Relaxed structures: ZrSi2

In ZrSi2, every Si atom was replaced by Al or Ge. Each began in the structure of ZrSi2, and the atoms and the lattice relaxed within its symmetry.

ZrSi2 (P6222), relaxed in rev-vdW-DF2 (VASP):
{"group": "P6_222", "cell": {"a": 5.003, "c": 6.913}, "sites": [["Si", "6i", 0.1588, 0.3177, 0], ["Zr", "3c", 0, 0.5, "2/3"]]}

ZrSi2 (P6222), relaxed in MS-B86bl (VASP):
{"group": "P6_222", "cell": {"a": 5.0, "c": 6.901}, "sites": [["Si", "6i", 0.158, 0.316, 0], ["Zr", "3c", 0, 0.5, "2/3"]]}

ZrAl2 (P6222), unstable to distortion according to a learned potential, relaxed in PBEsol (our DFT code):
{"group": "P6_222", "cell": {"a": 5.148, "c": 7.385}, "sites": [["Al", "6i", 0.1777, 0.3554, 0], ["Zr", "3c", 0, 0.5, "2/3"]]}

ZrAl2 (P6222), unstable to distortion according to a learned potential, relaxed in rev-vdW-DF2 (VASP):
{"group": "P6_222", "cell": {"a": 5.191, "c": 7.411}, "sites": [["Al", "6i", 0.1794, 0.3587, 0], ["Zr", "3c", 0, 0.5, "2/3"]]}

ZrAl2 (P6222), unstable to distortion according to a learned potential, relaxed in r2SCAN+SOC (our DFT code):
{"group": "P6_222", "cell": {"a": 5.214, "c": 7.385}, "sites": [["Al", "6i", 0.1826, 0.3652, 0], ["Zr", "3c", 0, 0.5, "2/3"]]}

ZrAl2 (P6222), unstable to distortion according to a learned potential, relaxed in MS-B86bl (VASP):
{"group": "P6_222", "cell": {"a": 5.197, "c": 7.437}, "sites": [["Al", "6i", 0.1786, 0.3571, 0], ["Zr", "3c", 0, 0.5, "2/3"]]}

ZrAl2 (P6222), unstable to distortion according to a learned potential, relaxed in HSE06 (our DFT code):
{"group": "P6_222", "cell": {"a": 5.245, "c": 7.339}, "sites": [["Al", "6i", 0.1863, 0.3725, 0], ["Zr", "3c", 0, 0.5, "2/3"]]}

ZrGe2 (P6222), relaxed in r2SCAN (our DFT code):
{"group": "P6_222", "cell": {"a": 5.155, "c": 7.082}, "sites": [["Ge", "6i", 0.1636, 0.3272, 0], ["Zr", "3c", 0, 0.5, "2/3"]]}

ZrGe2 (P6222), relaxed in PBEsol (our DFT code):
{"group": "P6_222", "cell": {"a": 5.103, "c": 7.043}, "sites": [["Ge", "6i", 0.1643, 0.3286, 0], ["Zr", "3c", 0, 0.5, "2/3"]]}

ZrGe2 (P6222), relaxed in rev-vdW-DF2 (VASP):
{"group": "P6_222", "cell": {"a": 5.15, "c": 7.094}, "sites": [["Ge", "6i", 0.1647, 0.3294, 0], ["Zr", "3c", 0, 0.5, "2/3"]]}

ZrGe2 (P6222), relaxed in r2SCAN+SOC (our DFT code):
{"group": "P6_222", "cell": {"a": 5.154, "c": 7.081}, "sites": [["Ge", "6i", 0.1636, 0.3272, 0], ["Zr", "3c", 0, 0.5, "2/3"]]}

ZrGe2 (P6222), relaxed in MS-B86bl (VASP):
{"group": "P6_222", "cell": {"a": 5.134, "c": 7.081}, "sites": [["Ge", "6i", 0.1616, 0.3231, 0], ["Zr", "3c", 0, 0.5, "2/3"]]}

ZrGe2 (P6222), relaxed in HSE06 (our DFT code):
{"group": "P6_222", "cell": {"a": 5.137, "c": 7.062}, "sites": [["Ge", "6i", 0.1639, 0.3277, 0], ["Zr", "3c", 0, 0.5, "2/3"]]}

ZrAl2 (P6222), held on the lattice of ZrSi2, relaxed in r2SCAN (our DFT code):
{"group": "P6_222", "cell": {"a": 5.005, "c": 6.897}, "sites": [["Al", "6i", 0.1719, 0.3437, 0], ["Zr", "3c", 0, 0.5, "2/3"]]}

ZrAl2 (P6222), held on the lattice of ZrSi2, relaxed in PBEsol (our DFT code):
{"group": "P6_222", "cell": {"a": 4.96, "c": 6.868}, "sites": [["Al", "6i", 0.1704, 0.3409, 0], ["Zr", "3c", 0, 0.5, "2/3"]]}

ZrAl2 (P6222), held on the lattice of ZrSi2, relaxed in rev-vdW-DF2 (VASP):
{"group": "P6_222", "cell": {"a": 5.002, "c": 6.913}, "sites": [["Al", "6i", 0.1709, 0.3419, 0], ["Zr", "3c", 0, 0.5, "2/3"]]}

ZrAl2 (P6222), held on the lattice of ZrSi2, relaxed in r2SCAN+SOC (our DFT code):
{"group": "P6_222", "cell": {"a": 5.005, "c": 6.896}, "sites": [["Al", "6i", 0.1718, 0.3436, 0], ["Zr", "3c", 0, 0.5, "2/3"]]}

ZrAl2 (P6222), held on the lattice of ZrSi2, relaxed in MS-B86bl (VASP):
{"group": "P6_222", "cell": {"a": 4.999, "c": 6.901}, "sites": [["Al", "6i", 0.1704, 0.3409, 0], ["Zr", "3c", 0, 0.5, "2/3"]]}

ZrAl2 (P6222), held on the lattice of ZrSi2, relaxed in HSE06 (our DFT code):
{"group": "P6_222", "cell": {"a": 4.985, "c": 6.877}, "sites": [["Al", "6i", 0.1772, 0.3544, 0], ["Zr", "3c", 0, 0.5, "2/3"]]}
